Relaxed crystal structures

Mg4TiO5 (I4/mmm), relaxed in r2SCAN:
{"group": "I4/mmm", "cell": {"a": 2.985, "c": 21.377}, "sites": [["Ti", "2a", 0, 0, 0], ["O", "2b", 0, 0, 0.5], ["O", "4e", 0, 0, 0.1035], ["Mg", "4e", 0, 0, 0.2011], ["O", "4e", 0, 0, 0.2992], ["Mg", "4e", 0, 0, 0.3978]]}

Mg3B2O2 (R-3m), relaxed in r2SCAN:
{"group": "R-3m", "cell": {"a": 3.019, "c": 25.25}, "sites": [["Mg", "3a", 0, 0, 0], ["Mg", "6c", 0, 0, 0.4305], ["O", "6c", 0, 0, 0.2857], ["B", "6c", 0, 0, 0.1661]]}

Mg9Co3Ga4O9 (P4/mmm), relaxed in r2SCAN:
{"group": "P4/mmm", "cell": {"a": 2.96, "c": 29.293}, "sites": [["Co", "1c", 0.5, 0.5, 0], ["Ga", "2g", 0, 0, 0.046], ["Co", "2h", 0.5, 0.5, 0.0972], ["Ga", "2g", 0, 0, 0.1364], ["O", "2g", 0, 0, 0.2128], ["Mg", "2h", 0.5, 0.5, 0.2109], ["Mg", "2g", 0, 0, 0.2843], ["O", "2h", 0.5, 0.5, 0.284], ["O", "2g", 0, 0, 0.3561], ["Mg", "2h", 0.5, 0.5, 0.3561], ["Mg", "2g", 0, 0, 0.4281], ["O", "2h", 0.5, 0.5, 0.428], ["O", "1b", 0, 0, 0.5], ["Mg", "1d", 0.5, 0.5, 0.5]]}

Mg6Cd2Ti4O7 (P-3m1), relaxed in r2SCAN:
{"group": "P-3m1", "cell": {"a": 2.972, "c": 29.197}, "sites": [["O", "1a", 0, 0, 0], ["Mg", "2d", "1/3", "2/3", 0.0416], ["O", "2d", "1/3", "2/3", 0.9168], ["Mg", "2c", 0, 0, 0.1247], ["O", "2d", "1/3", "2/3", 0.1663], ["Mg", "2d", "1/3", "2/3", 0.7921], ["O", "2c", 0, 0, 0.2487], ["Ti", "2d", "1/3", "2/3", 0.2963], ["Ti", "2d", "1/3", "2/3", 0.6294], ["Cd", "2d", "1/3", "2/3", 0.4557]]}

Mg6Hg2Ti4O7 (P-3m1), relaxed in r2SCAN:
{"group": "P-3m1", "cell": {"a": 2.986, "c": 29.117}, "sites": [["O", "1a", 0, 0, 0], ["Mg", "2d", "1/3", "2/3", 0.0416], ["O", "2d", "1/3", "2/3", 0.9168], ["Mg", "2c", 0, 0, 0.1249], ["O", "2d", "1/3", "2/3", 0.1665], ["Mg", "2d", "1/3", "2/3", 0.7919], ["O", "2c", 0, 0, 0.2489], ["Ti", "2d", "1/3", "2/3", 0.2965], ["Ti", "2d", "1/3", "2/3", 0.6288], ["Hg", "2d", "1/3", "2/3", 0.4541]]}

Mg6Cd4Ti8O9 (P-3m1), relaxed in r2SCAN:
{"group": "P-3m1", "cell": {"a": 2.975, "c": 43.989}, "sites": [["O", "1a", 0, 0, 0], ["Mg", "2d", "1/3", "2/3", 0.0276], ["O", "2d", "1/3", "2/3", 0.9448], ["Mg", "2c", 0, 0, 0.0828], ["O", "2d", "1/3", "2/3", 0.1104], ["Mg", "2d", "1/3", "2/3", 0.862], ["O", "2c", 0, 0, 0.165], ["Ti", "2d", "1/3", "2/3", 0.1963], ["Ti", "2d", "1/3", "2/3", 0.754], ["O", "2c", 0, 0, 0.2753], ["Ti", "2d", "1/3", "2/3", 0.3051], ["Ti", "2d", "1/3", "2/3", 0.6446], ["Cd", "2d", "1/3", "2/3", 0.4115], ["Cd", "2d", "1/3", "2/3", 0.5297]]}

Mg8Hg4Ti8O11 (P-3m1), relaxed in r2SCAN:
{"group": "P-3m1", "cell": {"a": 2.986, "c": 49.345}, "sites": [["O", "1a", 0, 0, 0], ["Mg", "2d", "1/3", "2/3", 0.0246], ["O", "2d", "1/3", "2/3", 0.9509], ["Mg", "2c", 0, 0, 0.0737], ["O", "2d", "1/3", "2/3", 0.0982], ["Mg", "2d", "1/3", "2/3", 0.8772], ["O", "2c", 0, 0, 0.1474], ["Mg", "2d", "1/3", "2/3", 0.172], ["O", "2d", "1/3", "2/3", 0.804], ["Ti", "2c", 0, 0, 0.2239], ["Ti", "2d", "1/3", "2/3", 0.2682], ["O", "2d", "1/3", "2/3", 0.7058], ["Ti", "2c", 0, 0, 0.3206], ["Ti", "2d", "1/3", "2/3", 0.3654], ["Hg", "2c", 0, 0, 0.4147], ["Hg", "2d", "1/3", "2/3", 0.471]]}

Mg8Hg4Ti8O11 (P-3m1), relaxed in r2SCAN:
{"group": "P-3m1", "cell": {"a": 2.984, "c": 49.986}, "sites": [["Mg", "2c", 0, 0, 0.0728], ["Mg", "2d", "1/3", "2/3", 0.0243], ["Mg", "2d", "1/3", "2/3", 0.1698], ["Mg", "2d", "1/3", "2/3", 0.8787], ["Hg", "2c", 0, 0, 0.4102], ["Hg", "2c", 0, 0, 0.4696], ["Ti", "2c", 0, 0, 0.2211], ["Ti", "2c", 0, 0, 0.3167], ["Ti", "2d", "1/3", "2/3", 0.2648], ["Ti", "2d", "1/3", "2/3", 0.3607], ["O", "1a", 0, 0, 0], ["O", "2c", 0, 0, 0.1455], ["O", "2d", "1/3", "2/3", 0.097], ["O", "2d", "1/3", "2/3", 0.7095], ["O", "2d", "1/3", "2/3", 0.8064], ["O", "2d", "1/3", "2/3", 0.9515]]}

Mg8Hg4Ti8O11 (R-3m), relaxed in r2SCAN:
{"group": "R-3m", "cell": {"a": 2.992, "c": 150.491}, "sites": [["O", "3a", 0, 0, 0], ["Ti", "6c", 0, 0, 0.3249], ["Ti", "6c", 0, 0, 0.3566], ["O", "6c", 0, 0, 0.0317], ["Ti", "6c", 0, 0, 0.2931], ["Ti", "6c", 0, 0, 0.3881], ["O", "6c", 0, 0, 0.0639], ["Mg", "6c", 0, 0, 0.2616], ["O", "6c", 0, 0, 0.4132], ["Mg", "6c", 0, 0, 0.0879], ["O", "6c", 0, 0, 0.2374], ["Mg", "6c", 0, 0, 0.4373], ["O", "6c", 0, 0, 0.1121], ["Mg", "6c", 0, 0, 0.2131], ["Hg", "6c", 0, 0, 0.4694], ["Hg", "6c", 0, 0, 0.4894]]}

Mg8Hg4Ti8O11 (R-3m), relaxed in r2SCAN:
{"group": "R-3m", "cell": {"a": 2.988, "c": 148.89}, "sites": [["O", "3a", 0, 0, 0], ["Mg", "6c", 0, 0, 0.3252], ["O", "6c", 0, 0, 0.3496], ["Mg", "6c", 0, 0, 0.0244], ["O", "6c", 0, 0, 0.3008], ["Mg", "6c", 0, 0, 0.374], ["O", "6c", 0, 0, 0.0488], ["Mg", "6c", 0, 0, 0.2764], ["O", "6c", 0, 0, 0.3983], ["Ti", "6c", 0, 0, 0.0742], ["Ti", "6c", 0, 0, 0.2445], ["O", "6c", 0, 0, 0.4308], ["Ti", "6c", 0, 0, 0.1062], ["Ti", "6c", 0, 0, 0.2124], ["Hg", "6c", 0, 0, 0.4705], ["Hg", "6c", 0, 0, 0.49]]}
